Relaxed point defects in Zn3I2O9 (R3)

Each is one defect in a periodic cell, named by the atoms that it adds and removes. Nearby atoms may have rearranged, and its site needn't be the most stable one. Unless it was free, the lattice is the bulk crystal's, which may come from another functional.

One I vacancy (I15O72Zn24, charge -2, atomic moments summing to 0.9 μB), loosely relaxed in r2SCAN+rVV10:
111
Lattice="-10.4578 0 0 -5.2289 -9.0567 0 -5.2289 -3.0189 14.6059" pbc="T T T"
Zn -8.103 -1.305 0.549
Zn -5.274 -6.374 0.561
Zn -2.303 -1.383 0.557
Zn -10.438 -6.062 0.73
O -5.584 -4.578 1.044
O -3.701 -2.552 1.045
O -6.395 -1.933 1.043
O -8.672 -8.868 1.41
O -13.795 -6.168 1.404
O -8.89 -3.081 1.405
O -13.919 -8.773 1.49
O -6.354 -7.681 1.499
O -11.498 -7.564 1.468
O -8.613 -6.187 1.489
O -11.223 -4.395 1.472
O -11.084 -1.676 1.485
Zn -3.748 -4.249 1.847
Zn -7.029 -3.692 1.842
Zn -4.908 -1.116 1.839
Zn -15.675 -9.065 2.437
I -7.953 -7.554 2.528
I -13.009 -7.448 2.516
I -10.393 -3.126 2.515
O -7.093 -8.894 3.598
O -14.6 -7.525 3.593
O -9.664 -1.707 3.593
O -12.198 -8.943 3.675
O -9.537 -7.573 3.685
O -12.238 -6.07 3.687
O -7.073 -6.134 3.678
O -9.575 -4.489 3.693
O -4.05 -4.544 3.743
O -7.129 -3.304 3.744
O -12.077 -3.087 3.665
O -4.506 -1.242 3.738
Zn -5.161 -6.073 4.764
Zn -10.46 -6.044 4.814
Zn -7.896 -1.566 4.762
Zn -2.621 -1.446 4.761
I -10.461 -9.081 4.977
I -13.082 -4.525 4.983
I -7.838 -4.533 4.983
I -15.679 -9.065 5.465
O -6.26 -4.782 5.833
O -3.205 -3.033 5.829
O -6.225 -1.274 5.831
O -8.943 -9.218 5.949
O -11.105 -7.618 5.859
O -8.776 -5.823 5.866
O -11.493 -4.696 5.869
O -13.964 -5.765 5.958
O -8.466 -3.147 5.955
O -16.815 -10.247 6.245
O -14.095 -9.46 6.255
O -16.136 -7.497 6.253
I -5.233 -3.024 7.908
I -13.04 -7.575 8.018
I -7.839 -7.514 8.017
I -10.499 -3.038 8.021
O -9.641 -10.712 8.759
O -12.341 -9.045 8.808
O -6.915 -6.173 8.804
O -14.923 -4.418 8.767
O -6.829 -2.989 8.756
O -12.124 -2.903 8.803
O -14.874 -10.765 8.908
O -17.58 -8.92 8.908
O -14.615 -7.495 8.909
O -9.426 -7.41 8.87
O -12.162 -6.248 8.869
O -9.788 -4.455 8.883
Zn -13.069 -10.641 9.682
Zn -18.377 -10.539 9.686
Zn -15.63 -6.003 9.685
Zn -10.458 -6.04 9.89
O -11.249 -7.736 11.081
O -8.585 -5.86 11.083
O -11.543 -4.498 11.077
O -11.33 -10.47 11.333
O -16.565 -10.411 11.343
O -8.805 -9.248 11.285
O -14.068 -9.142 11.34
O -16.423 -7.604 11.326
O -14.073 -5.855 11.283
O -6.181 -4.566 11.332
O -13.865 -3.053 11.326
O -8.501 -2.983 11.284
Zn -13.046 -7.522 12.098
Zn -7.868 -7.522 12.101
Zn -10.461 -3.044 12.083
I -10.468 -9.006 12.157
I -13.033 -4.534 12.154
I -7.879 -4.546 12.158
Zn -5.227 -3.011 12.237
I -15.688 -9.044 12.279
Zn -13.084 -10.567 12.916
Zn -18.31 -10.548 12.921
Zn -15.683 -6.022 12.914
O -9.602 -7.684 13.17
O -12.324 -5.942 13.172
O -9.457 -4.452 13.168
O -11.977 -8.95 13.327
O -7.173 -5.88 13.331
O -12.231 -3.255 13.325
O -17.205 -8.97 13.434
O -14.872 -7.763 13.432
O -14.526 -4.451 13.449
O -14.995 -10.374 13.461
O -9.79 -10.338 13.455
O -7.066 -3.294 13.453
Zn -10.455 -6.036 14.282

One O vacancy (I16O71Zn24, charge +2), loosely relaxed in r2SCAN+rVV10:
111
Lattice="-10.4578 0 0 -5.2289 -9.0567 0 -5.2289 -3.0189 14.6059" pbc="T T T"
Zn -5.26 -6.052 0.491
Zn -10.481 -6.036 0.502
Zn -7.886 -1.527 0.549
Zn -2.644 -1.532 0.499
O -8.577 -6.244 1.149
O -8.69 -8.869 1.193
O -6.358 -7.628 1.186
O -13.819 -6.229 1.193
O -11.293 -4.326 1.235
O -8.997 -3.1 1.246
O -3.764 -3.088 1.193
O -5.973 -1.694 1.224
O -13.911 -8.845 1.255
O -11.595 -7.559 1.267
O -6.035 -4.338 1.291
O -11.243 -1.734 1.282
Zn -15.732 -9.1 2.003
Zn -10.511 -9.055 2.011
Zn -7.881 -4.557 1.991
Zn -13.116 -4.537 1.952
I -7.886 -7.577 2.316
I -13.125 -7.536 2.387
I -10.503 -3.069 2.425
I -5.241 -3.007 2.386
O -7.076 -8.92 3.342
O -9.466 -7.528 3.312
O -7.113 -6.168 3.289
O -4.383 -1.669 3.346
O -12.345 -8.898 3.389
O -14.716 -7.477 3.361
O -12.361 -6.115 3.424
O -9.721 -4.473 3.38
O -4.408 -4.441 3.399
O -12.127 -3.089 3.442
O -6.801 -2.964 3.399
O -9.697 -1.721 3.414
Zn -5.426 -6.08 4.355
Zn -10.39 -6.044 4.635
Zn -2.543 -1.482 4.635
Zn -7.787 -1.522 4.782
I -15.631 -9.024 5.238
I -10.429 -9.045 5.223
I -13.258 -4.688 5.286
I -7.796 -4.515 5.256
O -11.545 -4.787 5.834
O -3.25 -3.035 5.824
O -16 -7.38 5.933
O -6.101 -4.833 5.874
O -14.04 -9.359 6.035
O -8.802 -9.337 5.968
O -10.986 -7.478 5.963
O -8.858 -5.761 6.038
O -11.456 -10.272 6.075
O -16.751 -10.197 6.057
O -8.283 -3 6.114
I -7.79 -7.544 8.143
I -10.421 -2.993 8.137
I -5.189 -2.977 8.123
I -13.055 -7.545 8.161
O -14.919 -4.524 8.741
O -12.314 -8.992 8.939
O -9.425 -7.442 8.905
O -12.139 -6.177 8.902
O -6.928 -6.166 8.934
O -9.705 -4.436 8.949
O -6.795 -2.955 8.936
O -12.06 -2.912 8.896
O -14.778 -10.701 8.96
O -9.539 -10.735 9.002
O -17.533 -8.972 8.979
O -14.657 -7.44 8.977
Zn -18.241 -10.561 9.929
Zn -13.042 -10.589 9.917
Zn -15.67 -5.995 9.921
Zn -10.41 -6.024 9.897
O -16.537 -10.443 11.309
O -11.313 -10.434 11.306
O -14.055 -9.098 11.318
O -8.83 -9.091 11.303
O -16.456 -7.623 11.311
O -11.232 -7.617 11.297
O -13.913 -5.904 11.318
O -8.664 -5.911 11.299
O -11.442 -4.57 11.333
O -6.19 -4.562 11.306
O -13.852 -3.114 11.314
O -8.598 -3.096 11.298
I -15.685 -9.053 12.184
I -10.455 -9.045 12.176
Zn -13.071 -7.541 12.233
Zn -7.836 -7.544 12.23
I -13.067 -4.524 12.212
I -7.822 -4.524 12.179
Zn -10.448 -3.017 12.228
Zn -5.22 -3.007 12.248
O -15.023 -10.406 13.431
O -9.788 -10.39 13.434
O -17.183 -8.969 13.445
O -11.949 -8.96 13.439
O -9.64 -7.797 13.439
O -7.159 -5.863 13.444
O -9.325 -4.44 13.43
O -7.013 -3.271 13.437
O -14.867 -7.81 13.454
O -12.399 -5.871 13.464
O -14.564 -4.446 13.475
O -12.257 -3.269 13.465
Zn -18.307 -10.557 13.603
Zn -13.077 -10.556 13.598
Zn -10.454 -6.026 13.596
Zn -15.679 -6.043 13.668

One O vacancy (I16O71Zn24, charge -2), loosely relaxed in r2SCAN+rVV10:
111
Lattice="-10.4578 0 0 -5.2289 -9.0567 0 -5.2289 -3.0189 14.6059" pbc="T T T"
Zn -5.237 -6.059 0.361
Zn -10.456 -6.03 0.584
Zn -7.865 -1.561 0.595
Zn -2.6 -1.574 0.589
O -8.626 -8.866 1.128
O -13.85 -8.8 1.138
O -11.564 -7.61 1.114
O -8.502 -6.301 1.123
O -13.779 -6.203 1.131
O -6.082 -4.355 1.143
O -3.795 -3.133 1.093
O -5.957 -1.707 1.125
O -6.303 -7.644 1.17
O -11.261 -4.316 1.161
O -8.946 -3.116 1.204
O -11.17 -1.693 1.171
Zn -10.462 -9.086 1.931
Zn -15.634 -9.108 2.013
Zn -7.881 -4.594 2.025
Zn -13.081 -4.504 2.004
I -7.807 -7.621 2.349
I -13.064 -7.519 2.322
I -5.291 -3.065 2.301
I -10.46 -3.048 2.56
O -7.076 -9.033 3.288
O -12.245 -8.89 3.284
O -9.416 -7.615 3.279
O -14.628 -7.475 3.318
O -7.01 -6.27 3.349
O -12.212 -6.164 3.255
O -4.551 -4.441 3.313
O -6.877 -2.993 3.26
O -4.477 -1.684 3.26
O -9.52 -4.73 3.4
O -12.424 -3.073 3.414
O -9.482 -1.353 3.425
Zn -10.371 -6.029 4.678
Zn -2.66 -1.674 4.687
Zn -7.938 -1.418 4.691
Zn -5.287 -6.035 4.839
I -10.451 -9.092 5.134
I -15.747 -9.015 5.2
I -13.145 -4.636 5.204
I -7.809 -4.484 5.229
O -10.927 -7.531 5.928
O -11.492 -4.849 5.923
O -11.506 -1.311 5.911
O -11.582 -10.255 5.951
O -8.879 -9.462 5.964
O -8.478 -2.959 5.953
O -14.174 -9.254 6.068
O -5.946 -7.526 6.056
O -14.116 -5.93 6.072
O -8.833 -5.715 6.077
O -6.202 -4.687 6.092
O -13.678 -3.138 6.076
I -10.677 -3.046 8.037
I -13.06 -7.617 8.122
I -7.843 -7.464 8.091
I -5.248 -2.893 8.288
O -15.001 -10.686 8.708
O -17.591 -8.987 8.755
O -12.168 -6.22 8.828
O -14.68 -7.427 8.885
O -15.038 -4.435 8.925
O -9.862 -4.383 8.934
O -12.243 -2.862 8.92
O -9.435 -7.404 8.953
O -6.914 -6.192 8.971
O -6.919 -2.868 8.982
O -12.396 -9.025 9.078
O -9.72 -10.711 9.378
Zn -13.403 -10.596 9.79
Zn -10.486 -6.007 9.923
Zn -18.25 -10.406 9.98
Zn -15.635 -6.036 9.974
O -16.477 -10.41 11.273
O -14.048 -9.103 11.272
O -8.617 -8.979 11.278
O -16.408 -7.62 11.282
O -11.126 -7.399 11.335
O -13.848 -5.932 11.293
O -8.585 -5.832 11.275
O -11.44 -4.516 11.27
O -6.151 -4.42 11.32
O -8.611 -3.042 11.282
O -13.893 -3.166 11.368
I -10.387 -9.048 11.954
I -15.65 -9.033 12.203
I -13.031 -4.547 12.212
I -7.781 -4.447 12.182
Zn -10.447 -3 12.244
Zn -13.002 -7.558 12.262
Zn -7.765 -7.464 12.276
Zn -5.117 -3.113 12.606
O -11.941 -8.984 13.344
O -9.603 -7.874 13.347
O -15.007 -10.399 13.424
O -9.725 -10.44 13.379
O -17.14 -8.946 13.432
O -14.813 -7.806 13.431
O -12.315 -5.87 13.421
O -7.112 -5.795 13.43
O -9.295 -4.418 13.407
O -12.208 -3.269 13.424
O -7 -3.166 13.409
O -14.493 -4.542 13.529
Zn -10.372 -6.077 13.571
Zn -18.262 -10.554 13.752
Zn -13.083 -10.478 13.847
Zn -15.672 -6.093 14.118

One O vacancy (I16O71Zn24, charge -4), loosely relaxed in r2SCAN+rVV10:
111
Lattice="-10.4578 0 0 -5.2289 -9.0567 0 -5.2289 -3.0189 14.6059" pbc="T T T"
Zn -10.42 -6.163 0.375
Zn -5.205 -6.044 0.474
Zn -2.641 -1.574 0.602
Zn -7.792 -1.498 0.594
O -11.173 -4.374 1.052
O -8.631 -8.904 1.234
O -13.849 -8.818 1.243
O -11.538 -7.626 1.187
O -8.521 -6.297 1.202
O -13.787 -6.155 1.232
O -8.875 -3.054 1.244
O -11.183 -1.683 1.21
O -5.924 -1.689 1.242
O -6.259 -7.657 1.279
O -6.065 -4.354 1.304
O -3.749 -3.131 1.275
Zn -15.63 -9.103 2.042
Zn -10.451 -9.066 2.049
Zn -7.888 -4.608 2.033
Zn -12.951 -4.493 1.973
I -13.04 -7.503 2.343
I -7.807 -7.613 2.37
I -5.275 -3.045 2.412
I -10.41 -3.021 2.507
O -12.148 -6.145 3.277
O -7.103 -9.029 3.377
O -12.245 -8.874 3.363
O -9.408 -7.606 3.352
O -14.561 -7.449 3.412
O -7.002 -6.301 3.419
O -6.873 -2.904 3.369
O -4.471 -1.653 3.386
O -9.543 -1.406 3.432
O -9.404 -4.657 3.493
O -4.608 -4.397 3.504
O -12.384 -3.068 3.473
Zn -10.376 -6.01 4.641
Zn -2.659 -1.566 4.634
Zn -7.876 -1.438 4.623
Zn -5.237 -5.953 4.88
I -15.714 -8.976 5.208
I -10.467 -9.048 5.23
I -13.095 -4.542 5.179
I -7.777 -4.509 5.235
O -11.439 -4.745 5.917
O -8.469 -2.967 5.905
O -11.51 -1.23 5.933
O -11.568 -10.264 6.004
O -10.994 -7.478 5.991
O -13.642 -3.036 6.026
O -8.894 -9.393 6.069
O -14.142 -9.293 6.053
O -5.831 -7.484 6.111
O -14.096 -5.77 6.129
O -8.838 -5.721 6.076
O -6.223 -4.683 6.21
I -13.138 -7.501 8.039
I -7.874 -7.483 8.033
I -10.519 -3.005 8.043
I -5.219 -2.977 8.207
O -12.29 -8.95 8.715
O -17.548 -8.943 8.772
O -12.187 -6.16 8.785
O -6.965 -6.151 8.835
O -12.169 -2.886 8.77
O -9.437 -7.445 8.948
O -15.066 -4.501 8.947
O -9.834 -4.445 8.888
O -6.887 -2.848 8.904
O -14.933 -10.719 8.96
O -14.616 -7.517 9.101
O -9.666 -10.78 9.276
Zn -13.15 -10.452 9.772
Zn -18.232 -10.454 9.858
Zn -10.519 -6.04 9.872
Zn -15.765 -6.067 9.99
O -8.639 -9.085 11.316
O -16.571 -7.425 11.285
O -13.844 -6 11.267
O -8.658 -5.888 11.333
O -11.448 -4.591 11.332
O -6.217 -4.443 11.32
O -8.689 -3.162 11.275
O -16.869 -10.602 11.378
O -13.137 -9.496 11.424
O -11.053 -7.335 11.42
O -13.929 -3.26 11.388
I -10.416 -9.099 12.042
I -15.698 -9.011 11.97
Zn -13.011 -7.658 12.18
I -13.076 -4.645 12.241
I -7.833 -4.483 12.21
Zn -7.811 -7.493 12.312
Zn -10.481 -3.015 12.3
Zn -5.168 -3.19 12.646
Zn -18.233 -10.575 12.93
Zn -10.413 -6.13 13.062
Zn -13.105 -10.404 13.203
O -9.694 -10.523 13.336
O -17.094 -8.924 13.318
O -14.754 -7.841 13.311
O -15.056 -10.447 13.373
O -9.54 -7.91 13.376
O -12.353 -5.939 13.449
O -9.341 -4.486 13.443
O -7.061 -3.156 13.399
O -7.137 -5.769 13.493
O -14.562 -4.637 13.52
O -12.305 -3.363 13.471
O -11.78 -8.964 13.555
Zn -15.674 -6.232 14.041

One O vacancy (I16O71Zn24, charge +1, atomic moments summing to 0.8 μB), loosely relaxed in r2SCAN+rVV10:
111
Lattice="-10.4578 0 0 -5.2289 -9.0567 0 -5.2289 -3.0189 14.6059" pbc="T T T"
Zn -10.522 -5.953 0.549
Zn -5.134 -5.986 0.503
Zn -2.632 -1.58 0.546
Zn -7.878 -1.503 0.54
O -8.602 -8.819 1.049
O -6.341 -7.526 1.012
O -8.577 -6.196 1.075
O -6.011 -4.268 1.128
O -5.939 -1.684 1.116
O -13.866 -8.77 1.163
O -11.566 -7.55 1.223
O -9.026 -3.091 1.174
O -3.714 -3.115 1.233
O -11.187 -1.7 1.207
O -13.743 -6.15 1.271
O -11.36 -4.276 1.291
Zn -15.715 -9.014 1.886
Zn -10.416 -9.039 1.913
Zn -7.847 -4.516 1.887
I -7.824 -7.526 2.243
I -13.067 -7.51 2.407
Zn -13.099 -4.503 2.414
I -10.511 -3.017 2.435
I -5.239 -3.003 2.353
O -6.933 -8.829 3.175
O -9.387 -7.561 3.207
O -7.036 -6.095 3.173
O -12.308 -8.933 3.325
O -14.698 -7.518 3.335
O -6.872 -2.99 3.257
O -9.614 -1.668 3.336
O -4.47 -1.624 3.299
O -9.775 -4.416 3.403
O -4.482 -4.39 3.384
O -12.333 -6.164 3.493
O -12.095 -2.958 3.458
Zn -5.319 -5.994 4.372
Zn -7.771 -1.503 4.615
Zn -10.779 -5.844 4.9
I -10.324 -9.007 5.123
Zn -2.479 -2.007 5.109
I -15.707 -9.073 5.157
I -7.87 -4.545 5.157
O -11.422 -10.243 5.874
O -8.753 -9.455 5.917
O -14.063 -9.347 5.871
O -16.039 -7.426 5.864
O -6.228 -4.9 5.873
O -10.914 -7.531 6.029
O -8.996 -5.692 5.997
O -8.268 -2.981 5.988
O -11.644 -4.507 6.072
O -16.661 -10.263 6.177
O -3.548 -3.264 6.172
I -13.194 -4.661 7.085
I -5.461 -2.878 8.043
I -13.015 -7.811 8.076
I -7.795 -7.557 8.107
I -10.278 -2.956 8.079
O -15.036 -4.442 8.585
O -12.086 -6.327 8.677
O -12.027 -2.872 8.698
O -9.589 -10.757 8.838
O -14.604 -7.434 8.836
O -17.582 -9.02 8.925
O -9.41 -7.411 8.892
O -6.865 -6.223 8.896
O -9.744 -4.448 8.928
O -14.759 -10.673 9.015
O -12.28 -9.127 9.04
O -6.896 -2.972 9.115
Zn -18.314 -10.571 9.921
Zn -10.411 -6.052 9.949
Zn -15.662 -6.062 9.954
Zn -13.095 -10.607 10.164
O -11.226 -7.62 11.247
O -13.902 -5.909 11.22
O -11.464 -4.561 11.231
O -13.861 -3.129 11.222
O -16.536 -10.459 11.282
O -11.258 -10.452 11.278
O -14.081 -9.061 11.281
O -8.836 -9.082 11.265
O -16.47 -7.66 11.285
O -8.642 -5.93 11.28
O -6.188 -4.596 11.288
O -8.631 -3.149 11.297
I -13.07 -4.529 12.144
I -15.697 -9.076 12.183
I -10.452 -9.04 12.155
Zn -7.834 -7.555 12.239
Zn -13.073 -7.545 12.224
I -7.811 -4.553 12.184
Zn -10.446 -3.035 12.234
Zn -5.22 -3.015 12.229
O -15.001 -10.417 13.387
O -9.768 -10.372 13.42
O -17.188 -8.992 13.442
O -11.966 -8.952 13.355
O -14.893 -7.808 13.441
O -9.641 -7.792 13.417
O -12.415 -5.874 13.386
O -7.147 -5.875 13.449
O -9.322 -4.475 13.423
O -14.556 -4.438 13.407
O -12.249 -3.284 13.392
O -6.991 -3.281 13.387
Zn -18.3 -10.586 13.778
Zn -13.051 -10.571 13.783
Zn -15.668 -6.026 13.822
Zn -10.482 -6.034 13.798

One interstitial Zn atom (I16O72Zn25, charge +2), loosely relaxed in r2SCAN+rVV10:
113
Lattice="-10.4578 0 0 -5.2289 -9.0567 0 -5.2289 -3.0189 14.6059" pbc="T T T"
Zn -5.221 -6.052 0.54
Zn -10.464 -6.03 0.539
Zn -7.827 -1.501 0.538
Zn -2.608 -1.509 0.655
O -13.867 -8.82 1.171
O -8.655 -8.819 1.203
O -11.566 -7.604 1.172
O -6.353 -7.612 1.185
O -13.768 -6.22 1.169
O -8.54 -6.229 1.166
O -11.253 -4.273 1.181
O -6.017 -4.285 1.165
O -8.962 -3.071 1.168
O -3.718 -3.089 1.203
O -11.146 -1.678 1.201
O -5.914 -1.699 1.184
Zn -10.467 -9.058 2.008
Zn -15.676 -9.044 2.006
Zn -13.06 -4.538 2.003
Zn -7.84 -4.528 1.962
I -13.068 -7.549 2.361
I -7.849 -7.545 2.386
I -10.446 -3.015 2.385
I -5.225 -3.03 2.386
O -12.292 -8.946 3.327
O -7.086 -8.948 3.348
O -14.669 -7.524 3.322
O -9.444 -7.492 3.345
O -12.25 -6.173 3.323
O -7.012 -6.171 3.328
O -9.682 -4.429 3.329
O -4.475 -4.438 3.346
O -12.044 -2.973 3.346
O -6.833 -2.988 3.328
O -9.606 -1.659 3.348
O -4.394 -1.666 3.348
Zn -10.455 -6.041 4.713
Zn -5.235 -6.035 4.712
Zn -7.849 -1.517 4.715
Zn -2.617 -1.51 4.741
I -15.693 -9.056 5.226
I -10.459 -9.065 5.225
I -13.068 -4.525 5.221
I -7.846 -4.53 5.212
O -14.079 -9.333 6.007
O -8.856 -9.33 6.043
O -11.03 -7.528 6.003
O -5.813 -7.522 6.007
O -14.115 -5.788 5.997
O -8.872 -5.792 6.021
O -11.454 -4.795 6.006
O -6.244 -4.793 6.029
O -8.422 -3.012 6.028
O -3.185 -3.004 6.039
O -11.495 -1.259 6.038
O -6.268 -1.278 6.004
I -13.075 -7.543 8.019
I -7.882 -7.589 8.091
I -10.482 -2.97 8.091
I -5.176 -3.024 8.086
O -12.281 -8.948 8.835
O -14.687 -7.529 8.839
O -12.256 -6.155 8.84
O -14.728 -10.777 8.919
O -9.565 -10.757 8.944
O -17.613 -8.98 8.949
O -9.456 -7.368 8.921
O -6.939 -6.189 8.912
O -15.048 -4.499 8.921
O -9.744 -4.493 8.907
O -6.863 -2.9 8.904
O -12.048 -2.899 8.951
Zn -7.847 -4.52 9.37
Zn -13.024 -10.371 9.949
Zn -18.307 -10.565 10.005
Zn -15.553 -6.174 9.953
Zn -10.65 -6.093 9.958
O -16.509 -10.439 11.271
O -11.311 -10.421 11.289
O -14.059 -9.073 11.289
O -8.852 -9.08 11.273
O -16.445 -7.637 11.288
O -11.265 -7.64 11.293
O -13.901 -5.934 11.291
O -8.619 -5.88 11.282
O -11.47 -4.583 11.288
O -6.307 -4.524 11.266
O -8.628 -3.2 11.264
O -13.864 -3.125 11.27
I -15.678 -9.066 12.191
I -10.456 -9.043 12.194
Zn -7.832 -7.546 12.203
I -13.091 -4.531 12.191
Zn -10.462 -3.031 12.201
Zn -5.243 -3.01 12.197
Zn -13.075 -7.548 12.282
I -7.85 -4.531 12.31
O -15.004 -10.422 13.406
O -9.785 -10.391 13.42
O -17.18 -8.977 13.42
O -14.862 -7.826 13.45
O -9.621 -7.783 13.409
O -14.602 -4.439 13.405
O -12.262 -3.275 13.418
O -11.94 -8.956 13.452
O -12.424 -5.86 13.451
O -7.15 -5.87 13.483
O -9.36 -4.459 13.481
O -7.034 -3.253 13.476
Zn -18.306 -10.565 13.762
Zn -13.076 -10.53 13.831
Zn -15.66 -6.055 13.835
Zn -10.492 -6.057 13.832

One interstitial Zn atom (I16O72Zn25, charge -2), loosely relaxed in r2SCAN+rVV10:
113
Lattice="-10.4578 0 0 -5.2289 -9.0567 0 -5.2289 -3.0189 14.6059" pbc="T T T"
Zn -2.703 -1.594 0.547
Zn -5.332 -6.084 0.635
Zn -10.442 -6.035 0.563
Zn -7.897 -1.537 0.566
O -8.698 -8.939 0.936
O -13.926 -8.832 1
O -11.571 -7.641 1.046
O -13.824 -6.308 0.965
O -11.325 -4.299 1.027
O -9.039 -3.096 0.987
O -11.213 -1.717 0.959
O -3.785 -3.15 1.07
O -6.039 -1.789 1.087
O -6.427 -7.63 1.191
O -8.598 -6.173 1.168
O -6.056 -4.329 1.269
Zn -10.451 -9.185 1.738
Zn -13.141 -4.606 1.845
Zn -15.746 -9.091 1.91
Zn -7.953 -4.522 2.013
I -13.095 -7.604 2.241
I -10.528 -3.01 2.231
I -5.289 -3.103 2.542
I -7.866 -7.567 2.598
O -12.349 -8.999 3.143
O -12.356 -6.183 3.122
O -12.133 -2.941 3.148
O -9.72 -1.606 3.09
O -14.694 -7.556 3.179
O -9.736 -4.328 3.201
O -6.87 -6.145 3.322
O -4.337 -4.623 3.304
O -7.009 -3.223 3.419
O -6.779 -8.961 3.48
O -9.531 -9.645 3.583
O -9.276 -7.016 4.394
Zn -5.136 -6.02 4.563
Zn -2.665 -1.2 4.746
I -10.352 -8.539 5.02
I -15.429 -9.152 5.143
I -12.809 -4.491 5.114
Zn -7.455 -1.772 5.154
I -8.091 -4.875 5.279
O -3.154 -2.939 5.636
O -6.332 -4.855 5.772
O -11.069 -10.244 5.907
O -15.92 -7.561 5.888
O -13.967 -5.646 5.903
O -8.529 -3.203 5.902
O -16.646 -10.222 5.976
O -8.884 -9.004 6.074
O -13.933 -9.51 6.16
O -11.443 -4.545 6.329
O -11.085 -7.66 6.731
O -8.629 -5.714 6.8
Zn -10.493 -5.942 7.416
I -5.261 -3.13 7.877
Zn -10.428 -9.064 8.02
I -7.57 -7.58 8.049
I -13.176 -7.548 8.005
I -10.51 -2.852 8.092
O -6.866 -2.84 8.637
O -9.613 -10.719 8.66
O -12.348 -9.019 8.787
O -9.319 -7.458 8.752
O -12.093 -6.284 8.804
O -10.015 -4.493 8.814
O -12.152 -2.779 8.819
O -14.991 -4.433 8.877
O -17.569 -9.059 8.966
O -14.654 -7.441 9.019
O -6.845 -6.23 8.978
O -14.793 -10.727 9.059
Zn -18.351 -10.573 10.036
Zn -13.049 -10.588 10.013
Zn -15.644 -6.003 10.068
Zn -10.506 -5.989 10.249
O -8.67 -3.163 11.14
O -11.303 -10.411 11.166
O -14.089 -9.064 11.249
O -8.932 -9.064 11.205
O -16.496 -7.652 11.232
O -11.311 -7.661 11.22
O -13.886 -5.892 11.209
O -8.678 -5.933 11.168
O -11.511 -4.484 11.194
O -6.265 -4.538 11.178
O -13.901 -3.104 11.205
O -16.535 -10.447 11.251
I -15.708 -9.054 12.146
I -13.099 -4.5 12.146
I -7.875 -4.524 12.107
I -10.522 -9.055 12.18
Zn -7.883 -7.556 12.192
Zn -10.46 -2.993 12.233
Zn -5.282 -3.01 12.176
Zn -13.119 -7.541 12.277
O -9.832 -10.425 13.325
O -17.234 -8.961 13.343
O -12.398 -5.851 13.335
O -7.208 -5.875 13.306
O -9.403 -4.472 13.266
O -14.611 -4.433 13.323
O -7.054 -3.253 13.271
O -12.288 -3.239 13.337
O -15.04 -10.377 13.373
O -12.006 -9.013 13.399
O -14.906 -7.776 13.358
O -9.702 -7.79 13.364
Zn -18.352 -10.537 13.816
Zn -15.735 -6.02 13.816
Zn -13.153 -10.645 14.129
Zn -10.473 -6.013 14.062

One interstitial Zn atom (I16O72Zn25, charge -4), loosely relaxed in r2SCAN+rVV10:
113
Lattice="-10.4578 0 0 -5.2289 -9.0567 0 -5.2289 -3.0189 14.6059" pbc="T T T"
Zn -10.269 -6.062 0.378
Zn -2.658 -1.655 0.469
Zn -7.85 -1.606 0.557
Zn -5.192 -6.014 0.687
O -8.452 -8.932 0.844
O -13.953 -8.983 0.941
O -11.174 -1.787 0.864
O -13.751 -6.32 0.954
O -11.295 -4.392 1.043
O -9.02 -3.17 0.968
O -6.297 -7.588 1.114
O -8.412 -6.128 1.104
O -3.735 -3.147 1.063
O -5.978 -1.67 1.109
O -5.987 -4.245 1.163
Zn -10.171 -9.176 1.719
O -10.824 -7.383 1.669
Zn -15.713 -9.144 1.779
Zn -13.138 -4.681 1.854
Zn -7.832 -4.508 1.966
I -10.536 -3.042 2.161
I -13.096 -7.774 2.508
I -7.721 -7.551 2.486
I -5.239 -3.065 2.527
O -12.132 -2.99 3.073
O -9.718 -1.692 3.062
O -14.78 -7.497 3.216
O -6.772 -6.114 3.243
O -9.75 -4.379 3.189
O -6.661 -8.971 3.335
Zn -10.517 -6.21 3.269
O -4.334 -4.616 3.266
O -6.999 -3.242 3.33
O -12.443 -6.111 3.47
O -4.19 -0.74 3.491
O -12.733 -9.177 3.734
O -9.189 -6.899 4.403
Zn -5.128 -6.043 4.553
Zn -2.67 -1.244 4.655
Zn -7.594 -1.643 4.982
I -15.461 -9.174 5.148
I -10.392 -8.691 5.131
I -12.91 -4.435 5.196
I -8.014 -4.821 5.264
O -16.064 -7.605 5.847
O -6.265 -4.838 5.767
O -3.239 -2.894 5.789
O -11.488 -1.246 5.836
O -5.897 -1.24 5.803
O -14.029 -5.655 5.927
O -8.459 -3.136 5.855
O -8.83 -9.038 6.006
O -14.127 -9.561 6.34
O -11.473 -4.588 6.322
O -11.18 -7.619 6.474
O -8.626 -5.608 6.773
Zn -10.483 -6.042 7.366
I -5.245 -2.991 7.927
I -13.154 -7.649 8
I -7.705 -7.571 8.065
I -10.503 -2.886 8.053
O -12.072 -6.341 8.748
O -6.874 -2.894 8.716
O -12.163 -2.79 8.733
O -9.615 -10.717 8.792
O -12.427 -9.063 8.833
O -9.393 -7.282 8.75
O -10.037 -4.51 8.784
O -14.983 -4.427 8.766
O -6.855 -6.25 8.937
O -17.643 -9.02 8.999
O -14.665 -7.425 8.97
O -14.838 -10.774 9.081
Zn -18.417 -10.598 9.935
Zn -13.037 -10.621 9.927
Zn -15.614 -5.956 9.9
Zn -10.501 -6.09 10.154
O -6.255 -4.617 11.132
O -8.674 -3.226 11.111
O -16.555 -10.516 11.204
O -11.332 -10.442 11.157
O -14.131 -9.092 11.191
O -8.937 -9.082 11.214
O -16.541 -7.707 11.244
O -11.316 -7.671 11.226
O -8.688 -5.995 11.175
O -13.866 -5.927 11.192
O -11.487 -4.551 11.195
O -13.882 -3.155 11.152
I -15.74 -9.127 12.092
I -7.865 -4.583 12.06
I -13.086 -4.522 12.129
Zn -5.268 -3.043 12.06
I -10.537 -9.089 12.155
Zn -13.139 -7.583 12.199
Zn -7.891 -7.633 12.229
Zn -10.454 -3.047 12.202
O -7.009 -3.314 13.193
O -9.878 -10.473 13.289
O -14.984 -10.434 13.313
O -12.046 -9.019 13.33
O -14.915 -7.827 13.325
O -7.195 -5.929 13.286
O -14.625 -4.464 13.254
O -9.372 -4.512 13.271
O -12.287 -3.234 13.31
O -17.204 -9.094 13.373
O -9.719 -7.837 13.371
O -12.409 -5.851 13.367
Zn -15.708 -6.05 13.706
Zn -13.033 -10.666 14.01
Zn -18.474 -10.6 13.981
Zn -10.469 -6.049 14.053
